Relaxed structures from a DFT study of an O vacancy holding one H in amorphous In-Si oxide (In:Si = 5:1)

They can include metastable forms and reference structures, such as a clean host or a free molecule. Learned potentials proposed many of the starting structures, and made any amorphous part.

A periodic cell (HIn50O94Si10, charge +1), relaxed in HSE06:
155
Lattice="12.7055 0 0 0 12.7055 0 0 0 12.7055" pbc="T T T"
O 1.311 6.616 0.164
In 8.65 3.161 0.31
O 3.319 4.122 0.295
In 4.425 9.114 0.271
O 4.914 0.01 0.358
O 6.715 2.494 0.364
O 7.821 7.696 0.357
O 4.686 6.956 0.514
O 12.626 9.28 0.491
In 5.397 4.064 0.662
Si 11.792 0.051 0.842
O 10.467 5.695 0.839
O 0.401 3.38 0.896
In 11.992 7.197 0.858
O 0.273 11.774 1.348
O 3.014 10.354 1.42
In 3.079 12.543 1.394
In 1.821 4.91 1.461
O 7.032 5.043 1.65
O 8.011 0.257 1.661
O 10.19 10.366 1.848
In 6.563 7.041 1.917
In 6.175 1.214 1.978
O 9.647 3.184 2.111
O 11.274 0.823 2.204
O 5.247 8.764 2.242
O 0.192 5.893 2.342
O 2.048 1.356 2.473
In 12.248 10.137 2.486
O 5.201 3.101 2.566
In 11.051 4.69 2.57
In 0.2 2.07 2.703
O 11.348 8.193 2.74
O 4.465 0.392 2.953
In 9.24 1.331 2.983
In 3.263 9.163 3.164
O 2.737 4.375 3.306
O 1.217 9.149 3.442
In 9.464 9.21 3.382
In 3.513 2.423 3.516
O 7.756 7.993 3.512
In 6.858 4.212 3.642
O 7.417 2.192 3.771
O 12.186 3.456 3.924
O 5.622 5.976 3.968
In 0.042 7.202 3.999
In 6.266 9.442 3.975
O 7.798 10.739 4.082
H 12.313 11.202 4.165
O 10.978 5.949 4.268
O 4.457 10.333 4.406
O 9.231 0.093 4.637
O 8.457 5.458 4.675
In 3.428 5.773 4.679
O 3.464 7.806 4.723
In 4.313 12.332 4.967
Si 7.896 11.977 5.096
O 6.457 0.022 5.158
O 10.238 9.957 5.164
O 1.255 6.009 5.254
In 0.933 10.292 5.314
O 2.327 11.889 5.301
O 4.202 1.782 5.403
Si 9.898 5.599 5.413
In 6.972 6.753 5.417
O 12.52 8.458 5.654
In 6.382 2.007 5.876
O 6.547 4.038 5.852
O 6.123 8.588 5.89
In 0.09 4.243 5.98
In 10.744 11.863 5.987
O 10.446 4.221 6.077
O 1.396 2.625 6.314
In 4.164 9.134 6.316
O 11.169 1.086 6.446
O 9.849 6.827 6.488
O 3.652 4.917 6.577
O 8.247 11.682 6.693
In 10.792 8.799 6.836
O 2.184 9.394 6.856
O 0.285 11.717 6.938
O 4.463 11.289 7.033
In 0.986 7.337 7.051
O 8.186 1.579 7.156
In 3.275 2.645 7.226
In 10.054 2.626 7.322
In 2.432 11.624 7.441
O 7.197 6.55 7.495
In 0.262 1.25 7.57
O 0.057 5.573 7.628
O 10.64 10.761 7.745
O 5.319 2.518 7.814
Si 8.067 0.12 7.893
In 6.426 4.405 7.912
O 11.987 3.033 8.115
Si 3.518 5.509 8.104
O 2.71 6.917 8.193
O 2.364 0.882 8.337
O 12.543 8.71 8.265
O 6.526 0.018 8.403
O 8.532 4.539 8.525
In 9.127 6.535 8.55
O 4.532 8.986 8.521
O 5.017 5.781 8.69
O 9.799 8.477 8.684
In 5.534 10.893 8.783
O 2.954 4.166 8.856
In 6.166 7.653 8.925
In 12.439 10.941 8.892
O 9.053 12.492 9.111
O 9.624 2.533 9.418
In 12.267 4.599 9.435
O 7.134 9.672 9.351
In 9.283 10.403 9.385
O 1.842 10.841 9.362
O 12.313 0.321 9.456
In 2.618 8.845 9.491
In 5.859 1.495 9.746
O 10.798 6.04 9.841
O 6.996 3.157 9.857
Si 8.53 3.62 9.891
In 11.583 8.003 9.981
O 8 7.128 10.306
In 2.575 0.518 10.449
O 4.549 11.895 10.405
In 10.894 1.318 10.531
O 0.989 7.701 10.452
O 11.293 10.12 10.453
O 4.107 1.961 10.605
O 1.144 5.03 10.784
In 3.135 3.79 10.93
O 5.456 7.78 10.95
O 3.241 6.43 11.005
O 11.861 3.181 11.111
O 6.798 0.028 11.253
O 1.639 2.321 11.327
O 8.829 4.372 11.318
Si 1.631 6.481 11.293
In 7.323 8.9 11.441
O 5.353 5.019 11.483
O 2.954 9.232 11.545
O 8.75 10.465 11.562
Si 4.748 6.489 11.655
Si 5.484 11.937 11.771
O 9.405 1.546 11.944
In 9.179 6.392 11.983
O 10.699 7.876 11.961
Si 0.283 2.635 12.134
O 5.877 10.39 12.202
O 2.187 12.254 12.201
In 8.533 12.454 12.42
O 12.4 1.164 12.543
In 10.607 9.928 12.495
In 1.509 10.351 12.496
O 10.704 12.05 12.598

A periodic cell (HIn50O94Si10, charge +1), relaxed in r2SCAN:
155
Lattice="12.7055 0 0 0 12.7055 0 0 0 12.7055" pbc="T T T"
O 1.335 6.639 0.143
In 4.441 9.143 0.231
O 4.842 0.039 0.343
O 6.826 2.46 0.338
O 3.369 4.081 0.259
In 8.749 3.277 0.409
O 7.822 7.715 0.355
O 12.613 9.255 0.427
O 4.669 6.975 0.511
In 5.457 3.998 0.576
O 10.496 5.502 0.782
In 11.967 7.057 0.817
Si 11.78 0.087 0.89
O 0.343 3.57 0.878
In 1.898 4.88 1.437
O 2.988 10.33 1.372
In 2.969 12.542 1.42
O 0.248 11.792 1.48
O 7.107 5.016 1.56
O 7.951 0.114 1.685
O 10.145 10.284 1.766
In 6.146 1.16 1.912
In 6.52 7.009 1.888
O 5.253 8.795 2.227
O 11.151 0.726 2.255
O 9.628 3.182 2.267
O 0.27 5.831 2.339
In 11.443 4.239 2.416
In 12.175 10.053 2.405
O 5.208 3.067 2.498
O 1.91 1.286 2.556
O 11.337 8.06 2.676
O 4.435 0.367 2.932
In 9.202 1.241 2.96
In 3.239 9.208 3.131
O 2.788 4.392 3.296
In 9.446 9.13 3.3
In 3.461 2.404 3.421
In 6.952 4.176 3.545
O 7.744 7.943 3.493
O 1.15 9.344 3.47
In 0.184 0.922 3.706
O 7.393 2.142 3.768
O 5.66 5.966 3.873
O 12.285 2.975 4.023
In 0.029 7.125 3.966
In 6.272 9.428 3.97
O 7.908 10.604 4.224
O 11.222 5.593 4.284
O 4.457 10.327 4.42
O 8.547 5.441 4.532
In 3.503 5.792 4.632
O 9.237 0.063 4.712
O 3.374 7.842 4.694
O 10.713 9.985 4.778
In 4.319 12.345 4.947
O 6.474 12.677 5.1
O 1.307 5.957 5.222
Si 7.914 11.917 5.163
Si 9.971 5.486 5.319
O 2.288 11.934 5.257
O 4.176 1.806 5.356
In 7.042 6.687 5.359
In 1.001 10.239 5.399
H 11.285 1.859 5.617
O 12.629 8.359 5.644
In 0.097 4.212 5.713
In 11.053 11.948 5.674
In 6.388 2.006 5.795
O 6.616 4.071 5.799
O 6.109 8.496 5.863
O 10.374 4.122 6.111
O 9.928 6.8 6.323
In 4.178 9.13 6.314
O 11.122 1.321 6.418
O 1.304 2.616 6.449
O 3.709 4.928 6.545
In 10.836 8.842 6.673
O 8.135 11.598 6.762
O 2.233 9.475 6.963
O 4.48 11.345 7.018
O 0.341 11.859 6.968
O 8.165 1.538 7.118
In 0.907 7.144 7.074
In 3.276 2.654 7.19
In 9.839 2.769 7.548
O 7.247 6.497 7.459
O 10.684 10.822 7.47
In 2.467 11.713 7.468
O 0.028 5.322 7.558
O 5.326 2.499 7.745
In 0.26 1.33 7.776
Si 8.059 0.097 7.899
In 6.387 4.422 7.853
Si 3.534 5.526 8.072
O 2.681 6.91 8.15
O 12.557 8.673 8.199
O 2.39 0.945 8.397
O 6.537 0.043 8.471
O 8.627 4.478 8.528
In 9.172 6.528 8.452
O 9.796 8.501 8.487
O 4.559 8.992 8.497
O 11.681 2.802 8.568
O 5.02 5.841 8.663
O 2.98 4.176 8.819
In 5.53 10.916 8.79
In 12.408 10.963 8.83
In 6.218 7.665 8.904
O 9.116 12.462 9.061
In 9.276 10.392 9.249
O 7.147 9.681 9.31
In 2.581 8.894 9.38
O 1.803 10.899 9.386
O 12.297 0.287 9.531
In 12.251 4.57 9.482
O 9.231 2.338 9.602
In 5.836 1.552 9.737
O 6.79 3.376 9.808
O 10.809 6.056 9.755
In 11.581 7.999 9.927
Si 8.371 3.651 9.951
O 8.05 7.16 10.243
O 11.235 10.089 10.331
O 0.994 7.744 10.425
O 4.537 11.936 10.406
In 2.551 0.546 10.508
In 10.89 1.438 10.537
O 4.095 1.999 10.647
O 1.161 5.084 10.727
In 3.087 3.819 10.903
O 3.266 6.431 10.983
O 5.486 7.816 10.951
O 11.789 3.266 11.225
O 6.798 0.099 11.271
O 1.568 2.377 11.333
O 8.734 4.408 11.337
Si 1.653 6.528 11.269
In 7.347 8.937 11.424
O 5.422 5.072 11.476
O 2.99 9.239 11.462
O 8.761 10.502 11.497
Si 4.772 6.517 11.646
Si 5.483 11.987 11.77
O 10.702 7.836 11.927
In 9.156 6.387 12.005
O 9.543 1.586 12.153
Si 0.239 2.695 12.222
O 5.9 10.439 12.189
O 2.1 12.252 12.22
In 10.606 9.922 12.409
In 1.502 10.307 12.409
In 8.577 12.492 12.413
O 12.418 1.212 12.634
O 10.78 12.024 12.571

A periodic cell (HIn50O94Si10, charge +1), relaxed in HSE06:
155
Lattice="12.7055 0 0 0 12.7055 0 0 0 12.7055" pbc="T T T"
O 1.317 6.622 0.138
In 4.455 9.154 0.246
O 4.837 0.016 0.349
O 3.356 4.119 0.272
O 7.836 7.71 0.343
O 6.791 2.495 0.353
In 8.733 3.197 0.359
O 12.656 9.308 0.375
O 4.7 7.012 0.487
In 5.433 4.029 0.61
O 10.516 5.54 0.784
In 11.985 7.062 0.817
Si 11.765 0.104 0.895
O 0.327 3.562 0.881
O 2.994 10.321 1.36
In 2.961 12.53 1.433
In 1.875 4.861 1.458
O 0.239 11.851 1.517
O 7.021 5.055 1.62
O 7.946 0.168 1.661
O 10.19 10.262 1.758
In 6.126 1.169 1.903
In 6.542 7.048 1.882
O 11.121 0.764 2.24
O 9.625 3.179 2.199
O 5.252 8.792 2.242
O 0.261 5.824 2.345
In 12.234 10.058 2.346
In 11.417 4.251 2.409
O 5.181 3.049 2.504
O 1.916 1.259 2.599
O 11.401 8.091 2.655
O 4.433 0.358 2.932
In 9.178 1.272 2.964
In 3.238 9.231 3.143
O 2.795 4.391 3.303
In 9.455 9.154 3.289
In 3.451 2.397 3.442
O 7.756 7.968 3.481
O 1.176 9.467 3.484
In 6.892 4.193 3.577
In 0.144 0.92 3.684
O 7.388 2.177 3.773
O 5.634 5.966 3.948
O 12.285 2.987 4.02
In 12.678 7.093 3.983
In 6.275 9.432 3.972
O 11.153 5.603 4.244
O 7.87 10.651 4.177
O 4.465 10.334 4.425
O 8.508 5.444 4.581
In 3.486 5.801 4.638
O 9.225 0.075 4.699
O 3.361 7.849 4.683
O 10.596 9.938 4.844
In 4.318 12.349 4.954
Si 7.901 11.935 5.148
O 6.464 12.702 5.113
O 1.271 5.947 5.208
Si 9.951 5.479 5.33
O 2.325 11.931 5.322
O 4.174 1.806 5.365
In 7.026 6.701 5.38
In 1.024 10.258 5.425
H 11.292 1.821 5.633
O 12.64 8.374 5.623
In 11.041 11.923 5.649
In 0.116 4.181 5.72
In 6.382 2.007 5.811
O 6.598 4.052 5.833
O 6.102 8.506 5.851
O 10.377 4.107 6.094
O 9.95 6.775 6.347
In 4.18 9.145 6.308
O 11.118 1.293 6.431
O 1.311 2.595 6.475
O 3.654 4.913 6.539
In 10.839 8.832 6.68
O 8.124 11.604 6.741
O 2.246 9.465 6.969
O 4.484 11.332 7.047
O 0.366 11.844 6.987
O 8.166 1.536 7.124
In 0.895 7.132 7.055
In 3.276 2.641 7.207
In 9.854 2.761 7.534
O 0.051 5.301 7.539
O 7.253 6.513 7.473
O 10.705 10.822 7.465
In 2.479 11.696 7.511
In 0.26 1.304 7.775
O 5.315 2.495 7.762
Si 8.052 0.09 7.889
In 6.389 4.414 7.868
Si 3.52 5.512 8.063
O 2.661 6.892 8.145
O 12.537 8.627 8.179
O 2.387 0.924 8.437
O 6.537 0.04 8.481
O 11.701 2.806 8.544
O 8.627 4.491 8.525
In 9.179 6.534 8.461
O 9.788 8.506 8.478
O 4.567 8.981 8.487
O 5.016 5.837 8.62
O 2.996 4.168 8.834
In 5.538 10.908 8.801
In 12.403 10.959 8.823
In 6.217 7.665 8.891
O 9.1 12.44 9.046
In 9.281 10.386 9.237
O 7.147 9.672 9.313
In 2.599 8.862 9.369
O 1.776 10.832 9.397
O 12.271 0.28 9.513
In 12.268 4.569 9.458
O 9.264 2.358 9.578
In 5.847 1.552 9.742
O 10.838 6.059 9.728
O 6.817 3.361 9.803
Si 8.393 3.657 9.94
In 11.59 7.996 9.923
O 8.095 7.16 10.261
O 11.229 10.079 10.309
O 1.004 7.752 10.431
O 4.549 11.93 10.412
In 2.587 0.588 10.543
In 10.904 1.448 10.518
O 4.119 2.017 10.659
O 1.17 5.089 10.708
In 3.106 3.835 10.92
O 5.52 7.782 10.914
O 3.263 6.447 10.988
O 11.814 3.259 11.202
O 6.797 0.097 11.292
O 8.749 4.398 11.339
Si 1.65 6.526 11.267
O 1.592 2.387 11.369
In 7.362 8.919 11.412
O 3.044 9.232 11.442
O 5.38 5.058 11.481
O 8.771 10.486 11.501
Si 4.774 6.522 11.634
Si 5.488 11.977 11.777
O 10.736 7.841 11.928
In 9.185 6.388 12.011
O 9.524 1.546 12.091
Si 0.241 2.695 12.222
O 5.909 10.427 12.185
O 2.112 12.257 12.22
In 1.555 10.304 12.331
In 10.629 9.924 12.39
In 8.579 12.46 12.412
O 12.398 1.216 12.617
O 10.775 12.017 12.591

A periodic cell (HIn50O94Si10, charge +1), relaxed in r2SCAN:
155
Lattice="12.7055 0 0 0 12.7055 0 0 0 12.7055" pbc="T T T"
O 12.365 1.346 0.002
O 10.813 12.15 0.009
O 1.39 6.675 0.143
O 6.657 2.404 0.213
O 3.325 4.071 0.293
In 4.435 9.098 0.301
O 4.746 12.637 0.342
In 8.578 3.182 0.372
O 12.665 9.389 0.419
O 4.724 6.896 0.476
O 7.902 7.756 0.458
In 5.376 3.984 0.605
O 0.257 3.738 0.741
O 10.544 5.695 0.834
In 12.072 7.195 0.799
Si 11.844 0.216 1.033
O 2.953 10.345 1.372
In 1.848 4.881 1.468
O 7.103 4.953 1.473
O 0.347 11.923 1.533
In 2.76 12.54 1.489
O 7.945 0.289 1.747
In 6.001 1.049 1.749
O 10.144 10.366 1.758
In 6.485 6.953 1.873
O 9.61 3.203 2.154
O 0.29 5.951 2.326
O 5.189 8.727 2.255
In 11.327 4.473 2.399
In 12.248 10.176 2.419
O 11.254 0.816 2.452
O 5.306 2.961 2.538
O 11.376 8.202 2.62
O 1.831 1.364 2.725
O 4.329 0.358 2.905
In 9.324 8.919 2.922
In 9.222 1.344 3.095
In 3.235 9.205 3.153
O 2.848 4.38 3.255
O 7.666 7.866 3.4
O 1.179 9.217 3.446
In 3.501 2.405 3.488
In 6.994 4.189 3.493
O 5.635 5.865 3.827
In 0.14 1.487 3.938
O 12.418 3.483 3.919
In 0.03 7.186 3.96
O 7.638 2.35 4.093
In 6.255 9.273 4.052
O 11.004 5.898 4.153
O 7.74 10.63 4.165
O 4.481 10.302 4.451
O 8.45 5.486 4.593
In 3.431 5.774 4.634
H 11.031 9.212 4.626
O 3.451 7.807 4.693
O 9.235 12.665 4.697
O 10.127 9.492 4.848
In 4.369 12.345 4.953
O 6.48 0.079 5.102
Si 7.85 11.896 5.134
O 1.276 6.038 5.238
Si 9.912 5.586 5.297
In 0.899 10.402 5.295
O 2.344 11.992 5.287
O 4.281 1.834 5.385
In 6.828 6.421 5.55
In 11.03 11.767 5.548
O 12.452 8.462 5.6
O 11.726 1.063 5.678
In 6.435 2.112 5.878
O 10.418 4.169 5.935
In 0.085 4.254 5.898
O 6.061 8.335 5.941
O 6.546 4.229 6.009
O 1.448 2.606 6.201
In 4.139 9.101 6.314
O 3.663 4.941 6.549
O 9.892 6.736 6.477
O 8.086 11.591 6.747
In 10.747 8.722 6.833
O 2.152 9.435 6.829
In 0.969 7.343 6.996
O 4.51 11.31 7.024
O 8.286 1.536 7.111
O 0.437 11.826 7.056
In 3.322 2.652 7.19
In 9.921 2.829 7.384
O 10.671 10.771 7.42
In 0.3 1.245 7.496
In 2.506 11.659 7.487
O 0.076 5.529 7.594
O 7.258 6.482 7.638
O 5.361 2.502 7.849
Si 8.1 0.092 7.882
O 11.917 2.979 7.952
In 6.413 4.391 8.093
Si 3.5 5.53 8.073
O 2.69 6.944 8.154
O 12.524 8.696 8.228
O 2.402 0.948 8.354
O 6.588 0.066 8.49
O 8.691 4.436 8.531
O 4.549 9.015 8.498
In 9.173 6.492 8.581
O 4.978 5.831 8.699
O 9.78 8.482 8.669
O 2.934 4.175 8.814
In 5.572 10.928 8.781
In 12.422 10.96 8.814
In 6.182 7.698 8.905
O 9.148 12.46 9.056
In 9.28 10.409 9.304
O 12.305 0.341 9.431
In 12.293 4.548 9.384
In 2.628 8.844 9.431
O 7.158 9.672 9.361
O 1.825 10.823 9.418
O 9.618 2.406 9.475
O 10.855 6.027 9.823
In 5.887 1.496 9.854
O 7.03 3.196 9.882
Si 8.604 3.563 9.953
In 11.604 8.002 9.97
O 11.256 10.168 10.348
O 8.096 7.123 10.38
O 4.541 11.898 10.397
In 2.535 0.595 10.475
O 1.007 7.762 10.456
In 10.912 1.234 10.636
O 4.111 1.998 10.653
O 1.151 5.079 10.737
In 3.121 3.833 10.906
O 5.531 7.754 10.938
O 11.855 3.161 10.997
O 3.265 6.446 10.955
O 6.778 0.016 11.347
O 8.888 4.353 11.348
Si 1.656 6.518 11.268
O 1.614 2.387 11.376
O 5.327 4.97 11.408
In 7.385 8.901 11.474
O 3.071 9.212 11.476
Si 4.779 6.466 11.599
O 8.784 10.521 11.556
Si 5.443 11.899 11.785
O 10.748 7.921 11.942
O 9.367 1.555 11.995
In 9.236 6.389 12.042
Si 0.239 2.775 12.153
O 5.896 10.367 12.214
O 2.052 12.307 12.191
In 1.574 10.328 12.304
In 10.679 10.02 12.413
In 8.558 12.446 12.518

A periodic cell (HIn50O94Si10, charge +1), relaxed in HSE06:
155
Lattice="12.7055 0 0 0 12.7055 0 0 0 12.7055" pbc="T T T"
O 10.803 12.111 0.034
O 1.377 6.643 0.133
O 6.672 2.445 0.227
In 8.619 3.103 0.344
O 3.333 4.109 0.289
In 4.439 9.138 0.327
O 4.769 12.626 0.349
O 4.756 6.97 0.43
O 12.68 9.404 0.413
O 7.91 7.778 0.456
In 5.382 4.01 0.6
O 0.258 3.706 0.737
In 12.096 7.186 0.796
O 10.553 5.709 0.854
Si 11.831 0.204 1.024
O 2.966 10.363 1.397
In 1.834 4.847 1.475
O 7.03 5.015 1.511
O 0.333 11.93 1.548
In 2.781 12.548 1.499
O 7.949 0.332 1.722
In 6.001 1.065 1.728
O 10.153 10.302 1.738
In 6.485 7.004 1.85
O 9.605 3.199 2.136
O 0.289 5.934 2.326
O 5.179 8.731 2.278
O 11.233 0.83 2.428
In 11.305 4.487 2.417
In 12.246 10.168 2.411
O 5.294 2.956 2.513
O 11.406 8.182 2.604
O 1.853 1.36 2.733
O 4.345 0.363 2.906
In 9.353 8.857 2.896
In 9.195 1.362 3.107
In 3.237 9.221 3.179
O 2.849 4.374 3.257
O 7.661 7.883 3.372
O 1.182 9.238 3.442
In 3.516 2.407 3.493
In 6.966 4.215 3.483
In 0.118 1.484 3.865
O 12.407 3.477 3.912
O 5.609 5.837 3.91
In 0.021 7.172 3.958
O 7.622 2.394 4.097
In 6.267 9.258 4.086
O 10.976 5.896 4.15
O 7.702 10.654 4.194
O 4.501 10.299 4.465
O 8.427 5.501 4.62
In 3.426 5.773 4.637
H 11.023 9.198 4.613
O 3.444 7.803 4.684
O 9.225 12.677 4.694
O 10.107 9.432 4.823
In 4.374 12.347 4.956
O 6.476 0.114 5.125
Si 7.838 11.919 5.148
O 1.266 6.034 5.223
Si 9.897 5.588 5.309
In 0.893 10.402 5.291
O 2.368 11.963 5.293
O 4.277 1.846 5.39
In 11.041 11.756 5.503
O 11.791 1.02 5.612
In 6.801 6.383 5.604
O 12.447 8.439 5.592
In 6.43 2.133 5.891
In 0.104 4.244 5.877
O 10.405 4.168 5.936
O 6.03 8.306 5.96
O 6.571 4.223 6.093
O 1.444 2.623 6.271
In 4.115 9.108 6.303
O 3.633 4.938 6.548
O 9.897 6.726 6.494
In 10.744 8.716 6.815
O 2.137 9.433 6.795
O 8.076 11.612 6.755
In 0.957 7.329 6.99
O 4.506 11.321 7.037
O 8.291 1.548 7.123
O 0.45 11.829 7.06
In 3.318 2.641 7.214
In 9.879 2.885 7.415
O 10.684 10.764 7.374
In 0.283 1.237 7.477
In 2.501 11.649 7.488
O 0.118 5.483 7.573
O 7.261 6.502 7.675
Si 8.107 0.105 7.888
O 5.348 2.496 7.868
O 11.869 2.942 7.976
In 6.383 4.391 8.145
Si 3.483 5.531 8.066
O 2.672 6.942 8.151
O 12.511 8.67 8.213
O 2.405 0.928 8.38
O 6.605 0.076 8.52
O 4.514 9.042 8.49
O 8.672 4.464 8.568
In 9.171 6.513 8.606
O 9.776 8.497 8.646
O 4.965 5.851 8.665
O 2.961 4.174 8.83
In 6.137 7.74 8.834
In 5.572 10.944 8.775
In 12.416 10.948 8.79
O 9.16 12.446 9.044
O 7.145 9.673 9.338
In 9.283 10.404 9.29
O 12.271 0.324 9.396
In 12.311 4.539 9.361
O 1.813 10.788 9.396
O 9.572 2.419 9.491
In 2.628 8.838 9.462
O 10.893 6.027 9.767
In 5.889 1.501 9.861
O 7.011 3.215 9.906
Si 8.583 3.588 9.977
In 11.607 7.996 9.958
O 11.253 10.155 10.325
O 8.183 7.137 10.43
O 4.568 11.903 10.403
In 2.563 0.604 10.489
O 1.007 7.758 10.459
In 10.912 1.254 10.58
O 4.125 2.002 10.671
O 1.173 5.075 10.715
In 3.121 3.829 10.917
O 3.266 6.491 10.948
O 5.57 7.736 10.867
O 11.877 3.149 10.979
Si 1.658 6.512 11.261
O 6.794 0.023 11.372
O 1.625 2.376 11.387
O 8.888 4.348 11.38
O 5.306 4.991 11.408
In 7.393 8.882 11.447
O 3.076 9.234 11.5
O 8.792 10.501 11.543
Si 4.785 6.497 11.569
Si 5.466 11.896 11.789
O 10.793 7.902 11.942
O 9.4 1.502 11.976
Si 0.24 2.75 12.147
In 9.247 6.401 12.087
O 5.906 10.359 12.207
O 2.084 12.307 12.202
In 1.59 10.341 12.335
In 10.692 9.997 12.394
In 8.579 12.412 12.519
O 12.353 1.32 12.683
